Mo6InSi (P4/mmm)

This crystal was built from Fe6AlSi (P4/mmm; itself a constructed crystal) by replacing Fe by Mo, then replacing Al by In.

We optimised the atoms and lattice with plane-wave r2SCAN in our DFT code, keeping the symmetry. For comparison we relaxed it with PBEsol (our DFT code), the machine-learned potential PET-OMAD-S and MS0 (VASP).

Computing times, on virtual CPUs of a shared AMD EPYC server
Method | k-points | One run
r2SCAN (our DFT code) | 9×9×4 | 54 s on 1 CPU
PBEsol (our DFT code) | 9×9×4 | 29 s on 1 CPU
MS0 (VASP) | 9×9×4 | not given
r2SCAN (our DFT code, second run) | 9×9×4 | 24 s on 1 CPU
PET-OMAD-S | n/a | under 1 s on 1 CPU
One run is the wall time to compute the 8-atom cell from scratch, at fixed geometry with those k-points, plus any analysis of its bands, orbitals and charges, which differs between methods.

The cell's proportions changed by 37% as it relaxed. MS0 is the first meta-GGA “made simple”. The density of states is a broadened average over interpolated bands, and can be 20% or more from the value at the Fermi level itself.

Property | r2SCAN | PBEsol | PET-OMAD-S | MS0
Formation energy (eV/atom) | 0.136 | 0.117 | 0.145 | 0.179
Volume per atom (Å³) | 15.66 | 15.39 | 15.41 | 15.58
Bulk modulus (GPa) | 231 | 236 | 221 | n/a
Density of states at E_F (states/eV per atom) | 0.82 | 0.87 | n/a | 0.81
Shear modulus (GPa) | 66 | 60 | 44 | n/a
Debye temperature from elasticity (K) | 354 | 337 | 289 | n/a

It has no band gap in r2SCAN, and the states at the Fermi level are mainly Mo d. Rev-vdW-DF2 in the program VASP has no result, as it relaxes the parent to another structure. The hybrid HSE06 in our DFT code has no result, as it relaxes the parent to another structure.

At 0 K, PBEsol finds no imaginary vibration at the zone centre, though PET-OMAD-S finds it unstable, with imaginary vibration at the zone centre (down to 46i cm⁻¹). In r2SCAN it is unstable against its elements.

The crystal is tetragonal (P4/mmm). Its primitive cell in extended XYZ format, in Å:
8
Lattice="4.3468 0 0 0 4.3468 0 0 0 6.6304" pbc="T T T"
In 2.173 2.173 0
Si 2.173 2.173 3.315
Mo 0 0 0
Mo 0 0 3.315
Mo 0 2.173 1.787
Mo 0 2.173 4.844
Mo 2.173 0 1.787
Mo 2.173 0 4.844